Relaxed surfaces of Zr2NiP (P21/m)

Miller indices refer to the conventional cell with roughly a = 5.2 Å, b = 3.6 Å, c = 7.5 Å, beta = 110.2°. A slab's termination, or an adsorbate's site, needn't be the most stable one. Unless it was free, the lattice is the bulk crystal's, which may come from another functional.

A (012) slab (6 Ni, 6 P and 12 Zr atoms), relaxed in r2SCAN:
24
Lattice="5.245 0 0 -2.5679 10.0957 0 0 0 20.914" pbc="T T F"
P 2.627 8.61 7.512
Ni 1.339 3.553 7.73
Zr 0.019 1.108 7.832
Zr 1.323 6.208 7.813
P 2.696 1.748 8.163
Zr 0.061 9.139 8.243
Ni -1.319 6.879 8.303
Zr 3.993 4.239 8.372
Ni 1.384 0.951 9.961
P 2.622 5.994 10.057
Zr 1.302 3.628 10.171
Zr 2.635 8.676 10.233
Zr 3.943 1.597 10.743
Zr 0.042 6.645 10.681
P 0.055 9.326 10.857
Ni 3.861 4.274 10.953
Zr 1.252 0.986 12.542
Ni -1.249 8.441 12.611
Zr 2.616 6.181 12.67
P 2.549 3.476 12.751
Zr -0.019 4.116 13.082
Zr 1.354 9.112 13.101
Ni 3.906 1.672 13.184
P 0.05 6.711 13.402

A (012) slab with CO2H added as an adsorbate (1 C, 1 H, 6 Ni, 2 O, 6 P and 12 Zr atoms), relaxed in r2SCAN with the first 12 atoms held:
28
Lattice="5.245 0 0 -2.5679 10.0957 0 0 0 20.914" pbc="T T F"
P 2.627 8.61 6.262
Ni 1.339 3.553 6.48
Zr 0.019 1.108 6.582
Zr 1.323 6.208 6.563
P 2.696 1.748 6.913
Zr 0.061 9.139 6.993
Zr 3.993 4.239 7.122
Ni -1.319 6.879 7.053
Ni 1.384 0.951 8.711
P 2.622 5.994 8.807
Zr 1.302 3.628 8.921
Zr 2.635 8.676 8.983
Zr 0.058 6.644 9.415
Zr 3.946 1.592 9.512
P 0.06 9.347 9.639
Ni 3.873 4.281 9.66
Ni -1.208 8.303 11.262
P 2.557 3.417 11.377
Zr 2.631 6.109 11.405
Zr 1.255 0.919 11.456
Zr -0.026 4.028 11.793
Zr 1.384 9.035 11.917
Ni 3.731 1.718 12.148
P 0.07 6.644 12.149
O -2.318 10.066 13.22
C 4.624 0.932 13.497
O 4.548 1.125 14.835
H 3.848 1.772 14.985

A (012) slab with CO2H added as an adsorbate (1 C, 1 H, 6 Ni, 2 O, 6 P and 12 Zr atoms), relaxed in r2SCAN with the first 12 atoms held:
28
Lattice="5.245 0 0 -2.5679 10.0957 0 0 0 20.914" pbc="T T F"
P 2.627 8.61 6.262
Ni 1.339 3.553 6.48
Zr 0.019 1.108 6.582
Zr 1.323 6.208 6.563
P 2.696 1.748 6.913
Zr 0.061 9.139 6.993
Zr 3.993 4.239 7.122
Ni -1.319 6.879 7.053
Ni 1.384 0.951 8.711
P 2.622 5.994 8.807
Zr 1.302 3.628 8.921
Zr 2.635 8.676 8.983
Zr 0.045 6.643 9.419
Zr 3.941 1.607 9.498
P 0.059 9.33 9.632
Ni 3.86 4.286 9.663
Zr 1.238 0.963 11.309
Ni -1.261 8.397 11.332
P 2.588 3.384 11.406
Zr 2.617 6.132 11.421
Zr -0.024 4.016 11.784
Zr 1.284 9.098 12.023
Ni 3.888 1.605 12.135
P 0.028 6.636 12.124
C 3.903 0.771 13.812
O 1.402 9.616 14.098
O 3.85 1.583 14.883
H 3.87 1.011 15.672

A (012) slab with CO2H added as an adsorbate (1 C, 1 H, 6 Ni, 2 O, 6 P and 12 Zr atoms), relaxed in r2SCAN with the first 12 atoms held:
28
Lattice="5.245 0 0 -2.5679 10.0957 0 0 0 20.914" pbc="T T F"
P 2.627 8.61 6.262
Ni 1.339 3.553 6.48
Zr 0.019 1.108 6.582
Zr 1.323 6.208 6.563
P 2.696 1.748 6.913
Zr 0.061 9.139 6.993
Zr 3.993 4.239 7.122
Ni -1.319 6.879 7.053
Ni 1.384 0.951 8.711
P 2.622 5.994 8.807
Zr 1.302 3.628 8.921
Zr 2.635 8.676 8.983
Zr 0.046 6.65 9.418
Zr 3.965 1.598 9.461
P 0.052 9.35 9.634
Ni 3.859 4.271 9.684
Ni -1.24 8.442 11.323
Zr 2.614 6.18 11.407
Zr 1.301 0.97 11.499
P 2.557 3.497 11.5
Ni 3.92 1.705 11.833
Zr -0.016 4.131 11.798
Zr 1.354 9.084 11.988
P 0.021 6.705 12.133
O 1.087 0.831 13.695
O 2.004 9.58 13.993
C 0.291 0.178 14.416
H 0.444 0.211 15.502

A (012) slab with CO2H added as an adsorbate (1 C, 1 H, 6 Ni, 2 O, 6 P and 12 Zr atoms), relaxed in r2SCAN with the first 12 atoms held:
28
Lattice="5.245 0 0 -2.5679 10.0957 0 0 0 20.914" pbc="T T F"
P 2.627 8.61 6.262
Ni 1.339 3.553 6.48
Zr 0.019 1.108 6.582
Zr 1.323 6.208 6.563
P 2.696 1.748 6.913
Zr 0.061 9.139 6.993
Zr 3.993 4.239 7.122
Ni -1.319 6.879 7.053
Ni 1.384 0.951 8.711
P 2.622 5.994 8.807
Zr 1.302 3.628 8.921
Zr 2.635 8.676 8.983
Zr 0.054 6.639 9.419
Zr 3.926 1.605 9.499
Ni 3.904 4.278 9.637
P 0.044 9.338 9.63
P 2.688 3.451 11.334
Ni -1.248 8.359 11.305
Zr 1.193 0.965 11.429
Zr 2.651 6.14 11.421
Zr 0.08 4.015 11.928
Zr 1.316 9.057 11.925
Ni 3.652 1.651 12.099
P 0.084 6.642 12.145
O 4.795 0.459 13.112
O 0.476 2.519 13.308
C 0.696 1.207 13.6
H 0.905 0.976 14.641
